Relaxed point defects in KInS2 (P63/mmc)

Each is one defect in a periodic cell, named by the atoms that it adds and removes. Nearby atoms may have rearranged, and its site needn't be the most stable one. Unless it was free, the lattice is the bulk crystal's, which may come from another functional.

One S vacancy (In14K14S27, charge +2), loosely relaxed in r2SCAN:
55
Lattice="7.7837 6.7408 0 -1.9459 10.1113 0 0 0 14.6359" pbc="T T T"
In 0.006 6.736 0.009
In 3.894 6.749 0.009
In 1.946 10.109 0.009
In 3.891 13.481 0.029
S 0.006 4.477 1.41
S 3.888 4.512 1.441
S 1.942 7.868 1.44
S 5.846 7.887 1.41
S -0.023 11.234 1.408
S 3.879 11.227 1.443
S 5.85 14.602 1.439
K -0.007 2.254 3.59
K 1.908 5.632 3.615
K 5.876 5.657 3.567
K 0.018 9.013 3.617
K 3.898 8.958 3.616
K 5.839 12.305 3.57
K 1.895 12.379 3.569
S 3.992 4.588 5.828
S 3.762 11.273 5.839
S 5.858 14.474 5.832
S 1.946 7.868 5.945
S 0.009 4.398 6.012
S 5.927 7.93 6.019
S -0.1 11.286 6.018
In 2.175 3.505 7.151
In 5.616 10.239 7.152
In 5.843 16.592 7.154
In 3.894 13.488 7.335
In 0.04 6.695 7.351
In 3.917 6.792 7.355
In 1.883 10.104 7.354
S 5.901 5.65 8.738
S 5.843 12.293 8.735
S 1.91 12.396 8.735
S 1.969 5.554 8.759
S -0.061 8.998 8.762
S 3.928 9.026 8.756
K 3.927 4.493 11.047
K 1.953 7.86 11.017
K 3.887 11.253 11.048
K 5.832 14.578 11.05
K 0.008 4.561 11.076
K 5.789 7.83 11.073
K 0.069 11.201 11.074
S 0.007 2.248 13.144
S 1.962 5.626 13.203
S 5.844 5.609 13.217
S 0.01 8.976 13.207
S 3.886 8.986 13.2
S 1.953 12.363 13.217
S 5.836 12.358 13.217
In 1.955 3.376 14.62
In 5.831 10.116 14.618
In 5.836 16.847 14.617

One S vacancy (In14K14S27, charge -2), relaxed in r2SCAN:
55
Lattice="7.7837 6.7408 0 -1.9459 10.1113 0 0 0 14.6359" pbc="T T T"
S -0.023 4.477 1.417
S 3.905 4.491 1.402
S 1.939 7.873 1.421
S 5.839 7.878 1.414
S -0.015 11.239 1.425
S 3.899 11.234 1.406
S 5.838 14.589 1.425
K 2.014 5.653 3.65
K 5.921 5.635 3.691
K -0.021 8.995 3.747
K 2.062 12.373 3.684
K -0.028 2.23 3.767
K 3.854 9.063 3.756
K 5.841 12.338 3.807
S 0.129 4.532 5.79
S 3.995 4.535 5.786
S 5.74 7.837 5.8
S 0.142 11.298 5.784
S 1.929 7.85 5.87
S 5.869 14.65 5.939
S 3.946 11.238 6.029
In 2.103 3.438 7.054
In -0.031 6.744 7.335
In 3.916 6.778 7.287
In 1.951 10.091 7.336
In 3.961 13.507 7.332
In 0.005 0.336 7.659
In 6.11 9.945 7.681
S 1.879 5.457 8.687
S 1.821 12.374 8.733
S 5.603 5.518 8.813
S 3.703 8.848 8.841
S 0.174 8.86 8.827
S 5.813 12.633 8.896
K -0.094 4.466 10.82
K 5.83 7.865 10.786
K -0.043 11.163 10.828
K 3.855 11.228 10.826
K 5.809 14.783 10.934
K 3.8 4.437 10.956
K 1.919 7.698 10.987
S -0.002 2.233 13.134
S 1.918 5.579 13.218
S 5.814 5.63 13.186
S 0.002 8.992 13.204
S 3.893 8.982 13.166
S 1.934 12.33 13.182
S 5.831 12.358 13.163
In 1.934 3.351 14.63
In -0.019 6.731 14.631
In 7.774 6.739 14.622
In 3.889 6.752 14.626
In 1.947 10.106 14.623
In 5.833 10.108 14.596
In 3.893 13.476 14.603

One S vacancy (In14K14S27, charge +1, atomic moments summing to 0.5 μB), loosely relaxed in r2SCAN:
55
Lattice="7.7837 6.7408 0 -1.9459 10.1113 0 0 0 14.6359" pbc="T T T"
In 0.004 6.74 -0.001
In 3.894 6.747 0.003
In 1.946 10.114 0.003
In 3.892 13.482 0.01
S 0.001 4.485 1.41
S 3.891 4.504 1.433
S 1.943 7.867 1.43
S 5.844 7.877 1.418
S -0.014 11.24 1.411
S 3.878 11.234 1.434
S 5.838 14.603 1.428
K -0.002 2.256 3.62
K 1.925 5.627 3.641
K 5.842 5.629 3.623
K 0.008 8.991 3.628
K 3.894 8.972 3.641
K 5.827 12.326 3.596
K 1.911 12.366 3.625
S 5.837 14.513 5.842
S -0.015 4.473 5.907
S 3.891 4.511 5.91
S 1.946 7.872 5.925
S -0.055 11.233 5.934
S 3.839 11.246 5.872
S 5.901 7.893 5.953
In 5.74 10.191 7.236
In 5.854 16.668 7.174
In 1.99 3.409 7.315
In 0.029 6.706 7.333
In 3.91 6.764 7.342
In 1.919 10.114 7.341
In 3.889 13.478 7.339
S 5.909 5.661 8.743
S 1.959 5.641 8.782
S -0.042 9.014 8.751
S 3.921 8.987 8.755
S 5.861 12.347 8.756
S 1.971 12.365 8.773
K 0.02 4.514 11.001
K 3.922 4.504 11.004
K 1.942 7.887 11.009
K 5.823 7.859 11.016
K 0.035 11.239 11.005
K 3.906 11.241 11.018
K 5.841 14.591 11.021
S 0.007 2.248 13.164
S 1.957 5.624 13.198
S 5.842 5.619 13.208
S 0.006 8.992 13.204
S 3.893 8.987 13.202
S 1.951 12.363 13.206
S 5.846 12.354 13.208
In 1.953 3.377 14.621
In 7.782 6.739 14.623
In 5.833 10.115 14.624

One S vacancy (In14K14S27, charge -1, atomic moments summing to 0.7 μB), relaxed in r2SCAN:
55
Lattice="7.7837 6.7408 0 -1.9459 10.1113 0 0 0 14.6359" pbc="T T T"
S -0.02 4.481 1.416
S 3.897 4.488 1.408
S 1.931 7.87 1.42
S 5.835 7.877 1.404
S -0.015 11.24 1.419
S 3.891 11.24 1.42
S 5.84 14.59 1.425
K 1.984 5.645 3.648
K 5.895 5.618 3.648
K -0.032 2.241 3.711
K -0.019 9.01 3.716
K 3.853 9.04 3.704
K 2.018 12.354 3.682
K 5.837 12.356 3.766
S 0.086 4.509 5.841
S 3.99 4.531 5.807
S 5.745 7.827 5.785
S 0.069 11.301 5.848
S 1.923 7.86 5.883
S 5.863 14.67 5.944
S 3.956 11.212 6.013
In 2.1 3.456 7.091
In -0.027 6.757 7.333
In 3.905 6.77 7.293
In 1.952 10.104 7.339
In 3.969 13.483 7.327
In -0.043 0.27 7.541
In 6.098 9.908 7.593
S 1.906 5.504 8.705
S 1.857 12.391 8.737
S 5.71 5.564 8.788
S 0.079 8.943 8.807
S 3.768 8.887 8.818
S 5.849 12.491 8.844
K -0.039 4.463 10.89
K 5.83 7.862 10.872
K -0.027 11.203 10.899
K 3.864 11.231 10.887
K 3.846 4.47 10.967
K 1.912 7.761 10.975
K 5.82 14.683 10.953
S -0.005 2.237 13.154
S 1.925 5.595 13.204
S 5.821 5.621 13.192
S 0.002 8.99 13.203
S 3.888 8.977 13.175
S 1.934 12.34 13.189
S 5.834 12.352 13.169
In 1.936 3.362 14.629
In -0.016 6.731 14.629
In 3.883 6.746 14.627
In 1.947 10.108 14.628
In 5.825 10.115 14.606
In 3.893 13.474 14.615
In 5.83 16.844 14.621

One In vacancy (In13K14S28, charge -3), relaxed in r2SCAN:
55
Lattice="7.7837 6.7408 0 -1.9459 10.1113 0 0 0 14.6359" pbc="T T T"
In 1.905 3.293 0.001
In 5.889 10.03 -0.001
In 1.86 10.112 0
S 3.886 4.509 1.449
S 3.896 11.235 1.362
S 0.007 4.49 1.453
S 1.926 7.854 1.452
S 5.682 7.948 1.512
S 0.161 11.327 1.518
S 5.828 14.435 1.508
K 0.002 2.172 3.473
K 5.887 5.661 3.481
K -0.079 9.021 3.475
K 1.938 5.617 3.574
K 3.782 9.055 3.584
K 5.829 12.243 3.588
K 2.057 12.42 3.591
S -0.004 4.477 5.881
S 3.902 4.508 5.883
S 1.925 7.875 5.88
S 5.834 7.872 5.879
S 0 11.233 5.879
S 3.888 11.236 5.91
S 5.828 14.604 5.879
In 0 0 7.316
In 1.948 3.361 7.304
In -0.009 6.744 7.304
In 3.899 6.749 7.306
In 1.939 10.104 7.327
In 5.846 10.109 7.327
In 3.89 13.491 7.328
S 1.949 5.616 8.721
S 1.935 12.345 8.75
S 0.009 2.249 8.753
S 5.837 5.619 8.753
S 0.005 8.98 8.753
S 3.912 8.979 8.753
S 5.841 12.375 8.751
K 3.781 4.432 11.04
K 0.009 4.61 11.044
K 2.056 7.798 11.049
K 3.899 11.235 11.058
K 5.916 7.831 11.157
K -0.049 11.191 11.151
K 5.836 14.68 11.16
S 0.011 2.416 13.123
S 5.674 5.523 13.114
S 0.156 8.904 13.122
S 3.912 9 13.18
S 1.952 12.346 13.182
S 5.831 12.362 13.18
S 1.945 5.617 13.271
In 3.979 6.742 14.632
In -0.05 6.821 14.633
In 3.934 13.558 14.632

One In vacancy (In13K14S28, charge -2, atomic moments summing to 0.6 μB), relaxed in r2SCAN:
55
Lattice="7.7837 6.7408 0 -1.9459 10.1113 0 0 0 14.6359" pbc="T T T"
In 1.939 3.315 0.028
In 3.97 6.759 0.022
In 5.863 10.043 0.038
S 0.001 4.509 1.449
S 1.926 7.848 1.436
S 3.892 11.269 1.385
S 3.885 4.506 1.454
S 5.697 7.944 1.522
S 0.148 11.301 1.491
S 5.821 14.451 1.458
K 0.007 2.188 3.514
K 5.873 5.657 3.53
K -0.061 9.004 3.52
K 1.944 5.622 3.608
K 3.789 9.049 3.614
K 5.833 12.274 3.635
K 2.023 12.407 3.632
S 0.001 4.478 5.88
S 3.901 4.507 5.884
S 1.924 7.872 5.883
S 5.837 7.875 5.879
S -0.003 11.232 5.876
S 3.887 11.235 5.911
S 5.827 14.607 5.873
In 0 0 7.315
In 1.947 3.361 7.306
In -0.013 6.742 7.305
In 3.902 6.75 7.306
In 1.936 10.104 7.326
In 5.848 10.111 7.327
In 3.89 13.49 7.326
S 1.95 5.618 8.72
S 1.936 12.346 8.749
S 0.009 2.246 8.758
S 5.84 5.619 8.755
S 0.004 8.977 8.752
S 3.913 8.98 8.75
S 5.837 12.374 8.754
K 3.816 4.446 10.999
K 0.006 4.578 10.998
K 2.048 7.803 11.019
K 3.893 11.23 11.025
K 5.899 7.847 11.111
K -0.035 11.196 11.102
K 5.831 14.665 11.118
S 5.69 5.551 13.141
S 0.141 8.908 13.112
S 0.017 2.4 13.175
S 1.947 5.584 13.248
S 3.911 9.004 13.194
S 1.953 12.347 13.179
S 5.837 12.343 13.183
In -0.025 6.809 14.595
In 1.869 10.094 14.61
In 3.899 13.538 14.605

One interstitial S atom (In14K14S29, charge -2), loosely relaxed in r2SCAN:
57
Lattice="7.7837 6.7408 0 -1.9459 10.1113 0 0 0 14.6359" pbc="T T T"
In 0.004 0.005 1.209
S 3.804 4.447 1.285
S -0.001 4.586 1.284
S 2.024 7.805 1.283
S 5.639 7.988 1.293
S 3.892 11.24 1.301
S 0.217 11.33 1.299
S 5.807 14.378 1.288
S 0 0.006 3.639
K -0.124 2.732 3.636
K 5.451 5.327 3.623
K 1.938 5.615 3.586
K 0.451 8.836 3.619
K 3.94 8.985 3.635
K 1.91 12.32 3.642
K 5.805 12.427 3.636
S 3.89 11.238 5.889
S 3.832 4.468 5.964
S -0.004 4.571 5.956
S 1.996 7.831 5.952
S 5.763 7.922 5.964
S 0.08 11.277 5.968
S 5.818 14.524 5.964
In -0.001 0.003 7.171
In 1.94 3.357 7.38
In -0.018 6.755 7.38
In 3.906 6.755 7.383
In 1.952 10.126 7.365
In 5.828 10.113 7.366
In 3.903 13.478 7.369
S -0.02 9 8.747
S 0.007 2.218 8.752
S 1.947 5.617 8.782
S 5.859 5.638 8.753
S 3.871 9.014 8.809
S 5.838 12.326 8.81
S 1.981 12.374 8.803
K 0.01 4.461 10.94
K 3.902 4.506 10.934
K 1.935 7.863 10.936
K 3.898 11.236 10.94
K 5.893 7.84 11.007
K -0.038 11.2 11.004
K 5.841 14.658 11.008
S 3.896 9.001 13.038
S 1.962 12.344 13.032
S 5.828 12.343 13.038
S 0.004 2.297 13.143
S 1.94 5.61 13.056
S 5.775 5.574 13.114
S 0.068 8.954 13.129
In 1.909 3.362 14.447
In 3.915 6.696 14.438
In 0.013 6.778 14.445
In 3.843 13.485 14.448
In 1.969 10.071 14.454
In 5.864 10.142 14.46

One interstitial S atom (In14K14S29, charge -3, atomic moments summing to 0.6 μB), relaxed in r2SCAN:
57
Lattice="7.7837 6.7408 0 -1.9459 10.1113 0 0 0 14.6359" pbc="T T T"
In 0.005 0.01 1.156
S 3.817 4.453 1.287
S 0 4.571 1.298
S 2.003 7.809 1.296
S 5.618 7.992 1.296
S 3.895 11.231 1.316
S 0.242 11.334 1.298
S 5.811 14.362 1.291
S 0 0.005 3.582
K 1.941 5.608 3.605
K 3.924 8.975 3.647
K -0.13 2.719 3.658
K 5.467 5.315 3.656
K 0.431 8.817 3.652
K 1.912 12.315 3.66
K 5.81 12.403 3.652
S 3.814 4.458 5.947
S 2.003 7.818 5.95
S 5.746 7.893 5.938
S 3.891 11.221 5.862
S 5.831 14.5 5.939
S 0.012 4.555 5.954
S 0.075 11.267 5.95
In 5.831 16.845 7.166
In 1.952 3.349 7.387
In 3.909 6.744 7.391
In -0.016 6.76 7.382
In 1.951 10.13 7.365
In 5.823 10.106 7.363
In 3.901 13.473 7.366
S 0.015 2.238 8.761
S 1.944 5.627 8.8
S 5.861 5.647 8.775
S -0.017 9.013 8.763
S 3.871 9.013 8.826
S 1.969 12.376 8.831
S 5.849 12.353 8.824
K 0.015 4.474 10.932
K 3.904 4.52 10.922
K 1.926 7.876 10.927
K 3.903 11.252 10.922
K 5.893 7.852 10.991
K -0.039 11.211 10.993
K 5.843 14.671 10.993
S 3.89 9.012 13.022
S 5.837 12.35 13.026
S 1.961 12.363 13.024
S 0.001 2.305 13.139
S 1.947 5.618 13.054
S 5.774 5.581 13.12
S 0.06 8.963 13.132
In 3.907 6.712 14.443
In 0.012 6.774 14.449
In 1.911 3.364 14.454
In 1.974 10.078 14.453
In 5.857 10.145 14.464
In 3.852 13.477 14.451

One interstitial In atom (In15K14S28, charge +3), relaxed in r2SCAN:
57
Lattice="7.7837 6.7408 0 -1.9459 10.1113 0 0 0 14.6359" pbc="T T T"
In 7.684 6.704 0.211
S 2.06 7.844 1.23
S 3.81 4.407 1.309
S 0.03 4.724 1.308
S 5.698 7.884 1.373
S 3.875 11.212 1.379
S 5.699 14.516 1.377
S -0.582 10.834 2.393
K 0.199 7.911 3.414
K 7.116 9.645 3.414
K 5.591 5.562 3.451
K 2.103 5.428 3.614
K 3.771 9.01 3.611
K 1.87 12.26 3.581
K 5.617 12.486 3.653
In -1.472 10.339 4.587
S 6.133 7.862 5.726
S 5.982 14.861 5.754
S 3.988 4.515 5.915
S 0.093 4.614 5.869
S 2.081 7.87 5.909
S 3.965 11.268 5.869
S 0.187 11.341 6.061
In 0.145 6.811 7.314
In 5.956 10.241 7.251
In 2.015 3.503 7.383
In 3.938 6.698 7.352
In 2.13 10.085 7.359
In 3.85 13.459 7.365
In -1.871 10.163 7.667
S 4.114 8.97 8.642
S 5.911 12.514 8.621
S 0.05 2.36 8.754
S 5.897 5.619 8.751
S 2.017 5.669 8.795
S 0.123 9.008 8.777
S 1.984 12.346 8.761
K 2.044 7.978 10.948
K 3.961 11.288 10.899
K -0.007 4.521 10.971
K 3.966 4.468 10.999
K 5.984 7.86 11.013
K 0.022 11.287 11.007
K 5.94 14.647 11.029
S 1.955 5.728 13.01
S 4.043 9.02 13.031
S 5.842 12.369 13.117
S 5.868 5.62 13.181
S 1.897 12.293 13.249
S -0.012 9.158 13.348
S 0.106 2.216 13.405
In 1.935 3.64 14.433
In 2.191 9.998 14.445
In 3.931 6.733 14.481
In -0.038 6.843 14.495
In 3.867 13.441 14.55
In 5.864 10.174 14.576

One interstitial In atom (In15K14S28, charge +1), relaxed in r2SCAN:
57
Lattice="7.7837 6.7408 0 -1.9459 10.1113 0 0 0 14.6359" pbc="T T T"
S 5.837 7.867 1.335
S -0.012 11.232 1.329
S 5.835 14.608 1.332
S -0.005 4.515 1.387
S 3.869 4.485 1.391
S 1.961 7.86 1.389
S 3.887 11.24 1.419
In 5.836 16.849 2.767
K 1.934 5.618 3.686
K 3.964 8.989 3.652
K 1.892 12.296 3.651
K 5.795 12.434 3.652
K -0.019 2.717 3.907
K 5.416 5.4 3.909
K 0.4 8.755 3.903
S 5.824 7.877 5.886
S 0.004 11.239 5.884
S 3.888 11.238 5.87
S 5.828 14.597 5.886
S 3.774 4.416 6.008
S -0.017 4.629 6.011
S 2.067 7.812 6.01
In 7.782 6.743 7.239
In 1.968 10.126 7.341
In 5.814 10.125 7.343
In 3.888 13.455 7.337
In 1.913 3.354 7.422
In 3.921 6.723 7.423
In 0.001 6.776 7.422
S -0.015 2.232 8.742
S 5.862 5.606 8.738
S -0.001 9.011 8.738
S 1.949 5.616 8.839
S 3.913 9.013 8.786
S 1.96 12.327 8.784
S 5.808 12.362 8.783
K -0.018 4.504 10.932
K 3.902 4.465 10.933
K 1.974 7.876 10.932
K 5.831 7.854 10.927
K 0.008 11.247 10.925
K 5.856 14.596 10.925
K 3.895 11.234 10.984
S -0.001 2.292 13.13
S 5.806 5.586 13.133
S 0.047 8.968 13.127
S 1.951 5.619 13.156
S 3.911 8.977 13.189
S 1.932 12.349 13.191
S 5.843 12.375 13.188
In -1.942 10.11 14.268
In 1.94 3.406 14.577
In 0.033 6.729 14.576
In 3.867 6.718 14.58
In 1.991 10.093 14.587
In 5.83 10.16 14.588
In 3.853 13.451 14.589

One interstitial In atom (In15K14S28, charge +2, atomic moments summing to 0.7 μB), loosely relaxed in r2SCAN:
57
Lattice="7.7837 6.7408 0 -1.9459 10.1113 0 0 0 14.6359" pbc="T T T"
In 7.767 6.748 0.149
S 3.829 4.428 1.337
S 0.013 4.702 1.32
S 2.076 7.823 1.268
S 5.767 7.877 1.403
S 3.9 11.224 1.421
S 5.755 14.569 1.4
S -0.237 11.047 1.895
K 0.247 8.02 3.445
K 7.195 9.636 3.438
K 5.546 5.543 3.498
K 2.07 5.436 3.629
K 3.816 8.995 3.63
K 1.919 12.288 3.633
K 5.652 12.5 3.671
In -1.493 10.322 4.307
S 6.031 7.878 5.804
S 5.944 14.779 5.832
S 3.954 4.502 5.918
S 0.071 4.603 5.884
S 2.064 7.876 5.911
S 3.957 11.256 5.878
S 0.085 11.288 5.969
In 3.967 6.736 7.332
In 0.112 6.798 7.341
In 5.932 10.189 7.285
In 3.909 13.489 7.333
In 1.998 3.481 7.376
In 2.084 10.099 7.353
In -1.879 10.158 7.551
S 4.044 8.997 8.695
S 1.977 12.355 8.729
S 5.9 12.454 8.68
S 0.057 2.328 8.76
S 5.894 5.628 8.757
S 2.024 5.661 8.787
S 0.104 9.019 8.773
K 3.921 11.28 10.936
K 0.007 4.519 10.981
K 3.959 4.462 10.998
K 2.021 7.939 10.975
K 5.931 7.88 11.013
K 0.026 11.278 11.003
K 5.921 14.642 11.004
S 1.973 5.675 13.066
S 3.972 9.032 13.11
S 5.828 12.376 13.141
S 5.882 5.616 13.19
S 0.068 2.249 13.32
S 0.013 9.09 13.279
S 1.894 12.302 13.278
In 1.925 3.532 14.534
In 3.948 6.737 14.499
In -0.007 6.816 14.497
In 2.063 10.056 14.595
In 5.842 10.151 14.582
In 3.883 13.46 14.592

S in place of one K atom (In14K13S29, charge +1), relaxed in r2SCAN:
56
Lattice="7.7837 6.7408 0 -1.9459 10.1113 0 0 0 14.6359" pbc="T T T"
In 1.965 10.13 0.008
In 5.861 10.23 0.044
In 3.873 13.503 0.01
In -1.823 10.078 0.069
S 0.038 4.539 1.356
S 3.864 4.537 1.403
S 1.945 7.834 1.402
S 0.07 11.234 1.404
S 3.893 11.272 1.442
S 5.849 14.58 1.434
S 6.113 8.018 1.905
K 5.841 5.462 3.659
K 1.871 5.551 3.659
S 7.001 8.792 3.661
K -0.108 9.099 3.659
K 3.738 9.055 3.659
K 5.936 12.167 3.659
K 1.825 12.424 3.659
S 6.113 8.018 5.415
S 3.866 4.536 5.915
S 1.945 7.835 5.916
S 0.071 11.236 5.912
S 3.893 11.27 5.875
S 5.849 14.579 5.886
S 0.039 4.536 5.962
In -1.82 10.079 7.249
In 1.932 3.331 7.335
In 1.966 10.131 7.311
In 5.861 10.232 7.276
In 3.873 13.501 7.308
In 3.668 6.63 7.442
In -0.025 6.738 7.357
S 5.839 5.731 8.602
S 3.968 8.944 8.619
S -0.066 2.194 8.661
S 0.028 8.977 8.776
S 1.957 12.376 8.78
S 5.793 12.393 8.792
S 1.885 5.562 8.872
K -0.084 4.413 10.977
K 3.989 4.511 10.977
K 1.988 7.897 10.977
K 5.843 7.86 10.977
K 3.867 11.162 10.977
K -0.038 11.278 10.976
K 5.8 14.661 10.977
S 1.884 5.563 13.085
S 0.026 8.98 13.177
S 1.956 12.376 13.176
S 5.791 12.391 13.163
S -0.065 2.192 13.293
S 5.836 5.73 13.35
S 3.968 8.944 13.335
In 3.669 6.63 14.512
In 1.931 3.331 14.619
In -0.028 6.74 14.597

S in place of one K atom (In14K13S29, charge +3), loosely relaxed in r2SCAN:
56
Lattice="7.7837 6.7408 0 -1.9459 10.1113 0 0 0 14.6359" pbc="T T T"
In 3.864 6.681 0.02
In 3.953 13.487 0.016
S 3.9 4.446 1.432
S 5.791 7.849 1.395
S 1.903 7.862 1.4
S 0.02 11.225 1.368
S 3.901 11.205 1.399
S 5.894 14.627 1.406
S -0.031 4.145 2.012
S -0.024 2.96 3.626
K 5.925 5.714 3.657
K 2.102 5.752 3.657
K 3.952 9.016 3.655
K -0.027 9.099 3.658
K 1.831 12.335 3.657
K 5.626 12.517 3.652
S -0.042 4.123 5.255
S 3.895 4.445 5.875
S 5.782 7.845 5.915
S 1.901 7.862 5.908
S 0.023 11.222 5.943
S 3.902 11.201 5.907
S 5.892 14.625 5.912
In 3.86 6.68 7.289
In 7.75 6.784 7.306
In 1.954 10.103 7.34
In 3.944 13.483 7.292
In 2.116 3.231 7.387
In 0.01 6.992 7.441
In 5.675 9.974 7.389
S 1.853 5.528 8.595
S 5.953 12.299 8.591
S -0.007 2.32 8.652
S 5.839 5.597 8.728
S 3.834 8.907 8.798
S -0.018 9.081 8.839
S 2.057 12.347 8.794
K 0.006 4.477 10.969
K 3.853 4.559 10.973
K 1.911 7.76 10.972
K 5.913 7.835 10.969
K 3.999 11.204 10.972
K -0.005 11.341 10.97
K 5.797 14.521 10.97
S 3.838 8.908 13.148
S -0.013 9.086 13.102
S 5.836 5.599 13.213
S 2.059 12.35 13.154
S -0.007 2.314 13.287
S 5.957 12.296 13.349
S 1.85 5.533 13.352
In 0.004 6.999 14.503
In 2.112 3.234 14.558
In 7.753 6.776 14.632
In 5.681 9.978 14.556
In 1.957 10.105 14.603

S in place of one K atom (In14K13S29, charge -1), loosely relaxed in r2SCAN:
56
Lattice="7.7837 6.7408 0 -1.9459 10.1113 0 0 0 14.6359" pbc="T T T"
S 0.001 4.558 1.224
S 5.849 7.876 1.342
S -0.025 11.24 1.33
S 3.908 4.51 1.399
S 1.964 7.896 1.407
S 3.862 11.263 1.398
S 5.834 14.615 1.385
K 1.92 5.608 3.566
K 5.901 5.723 3.63
K -0.045 9.105 3.612
K 4.165 9.051 3.644
K 1.662 12.39 3.641
K 5.81 12.352 3.57
S -0.028 3.384 4.213
S 3.891 4.427 5.884
S 1.94 7.811 5.86
S 3.891 11.191 5.902
S 5.862 14.565 5.878
S 5.791 7.772 5.984
S 0.02 11.143 5.984
S -0.007 4.235 6.059
In 3.889 6.655 7.298
In 0.015 6.798 7.334
In 1.941 10.064 7.305
In 3.91 13.43 7.286
In 2.011 3.233 7.4
In 5.769 9.979 7.409
In 5.823 16.824 7.351
S 1.932 5.565 8.716
S 5.885 12.311 8.715
S 5.847 5.522 8.761
S 0.005 8.941 8.789
S 3.845 8.932 8.785
S 1.988 12.316 8.791
S -0.002 2.142 8.863
K 0.024 4.475 10.976
K 3.902 4.475 10.962
K 1.942 7.828 10.975
K 5.807 7.808 10.987
K 0.036 11.193 10.997
K 3.918 11.218 10.966
K 5.838 14.576 10.962
S 0 2.235 13.124
S 2.006 5.636 13.136
S 1.956 12.367 13.149
S 5.811 12.366 13.125
S 5.852 5.6 13.154
S 0.008 8.965 13.151
S 3.872 9.005 13.158
In 1.949 3.378 14.579
In 7.777 6.748 14.592
In 0.015 6.757 14.562
In 3.917 6.763 14.614
In 1.931 10.13 14.62
In 5.834 10.123 14.583
In 3.89 13.486 14.6

S in place of one K atom (In14K13S29, charge -3), relaxed in r2SCAN:
56
Lattice="7.7837 6.7408 0 -1.9459 10.1113 0 0 0 14.6359" pbc="T T T"
S 0.006 4.567 1.238
S 5.771 7.844 1.251
S 0.046 11.187 1.255
S 3.912 4.492 1.419
S 3.881 11.25 1.42
S 5.815 14.589 1.414
S 1.941 7.859 1.45
S -0.007 2.298 3.657
K 1.78 5.313 3.655
K 6.019 5.915 3.655
K 4.201 8.989 3.657
K -0.175 9.25 3.655
K 6.004 12.028 3.655
K 1.578 12.373 3.655
S 3.913 4.487 5.891
S 1.942 7.858 5.862
S 3.887 11.247 5.891
S 5.817 14.594 5.895
S 0.01 4.566 6.067
S 5.78 7.846 6.055
S 0.05 11.184 6.05
In 1.955 3.365 7.337
In 3.884 6.753 7.34
In 1.95 10.097 7.341
In 5.839 10.121 7.34
In 3.895 13.479 7.318
In 5.835 16.847 7.34
In 0.017 6.746 7.355
S 0.005 2.25 8.825
S 2.033 5.626 8.817
S 5.887 5.587 8.802
S -0.019 8.923 8.817
S 3.858 9.039 8.815
S 5.788 12.337 8.809
S 1.956 12.411 8.801
K 0.024 4.522 10.967
K 3.96 4.503 10.97
K 1.958 7.861 10.966
K 5.822 7.864 10.969
K 0.019 11.213 10.969
K 3.854 11.266 10.968
K 5.835 14.549 10.972
S 0.005 2.251 13.119
S 2.026 5.627 13.115
S 5.881 5.588 13.136
S -0.018 8.928 13.123
S 3.856 9.034 13.119
S 5.787 12.336 13.134
S 1.953 12.403 13.139
In 1.957 3.37 14.603
In 0.018 6.749 14.585
In 7.775 6.734 14.603
In 3.876 6.752 14.597
In 1.95 10.092 14.602
In 5.831 10.119 14.602
In 3.888 13.48 14.623

S in place of one K atom (In14K13S29, charge +2, atomic moments summing to 0.6 μB), loosely relaxed in r2SCAN:
56
Lattice="7.7837 6.7408 0 -1.9459 10.1113 0 0 0 14.6359" pbc="T T T"
In 3.883 6.691 0.01
In 3.937 13.479 0.007
S 3.913 4.453 1.432
S 5.793 7.832 1.391
S 1.907 7.862 1.399
S 0.015 11.205 1.352
S 3.881 11.206 1.405
S 5.888 14.617 1.401
S -0.025 4.17 1.98
S -0.024 3.008 3.649
K 2.102 5.736 3.654
K 5.932 5.711 3.654
K 3.986 9.016 3.652
K -0.026 9.093 3.655
K 1.782 12.339 3.655
K 5.634 12.487 3.653
S -0.025 4.166 5.318
S 3.91 4.453 5.876
S 5.791 7.831 5.915
S 1.906 7.861 5.91
S 3.882 11.203 5.898
S 5.886 14.616 5.909
S 0.013 11.201 5.952
In 3.882 6.691 7.296
In 7.75 6.772 7.322
In 5.683 9.979 7.35
In 1.949 10.111 7.345
In 3.932 13.475 7.298
In 2.106 3.233 7.361
In 0.009 6.993 7.441
S 1.861 5.532 8.595
S 5.952 12.291 8.589
S -0.01 2.322 8.656
S 5.843 5.587 8.748
S 3.836 8.922 8.801
S 2.042 12.352 8.809
S -0.014 9.07 8.855
K 0.005 4.483 10.97
K 3.853 4.552 10.972
K 1.924 7.767 10.971
K 5.907 7.843 10.97
K 3.992 11.21 10.972
K -0.012 11.333 10.97
K 5.804 14.514 10.97
S 3.839 8.922 13.141
S -0.013 9.072 13.084
S 2.042 12.354 13.137
S 5.843 5.589 13.192
S -0.008 2.319 13.284
S 1.86 5.537 13.346
S 5.954 12.292 13.351
In 0.009 6.996 14.502
In 2.105 3.24 14.583
In 7.751 6.77 14.619
In 5.688 9.981 14.593
In 1.951 10.11 14.596
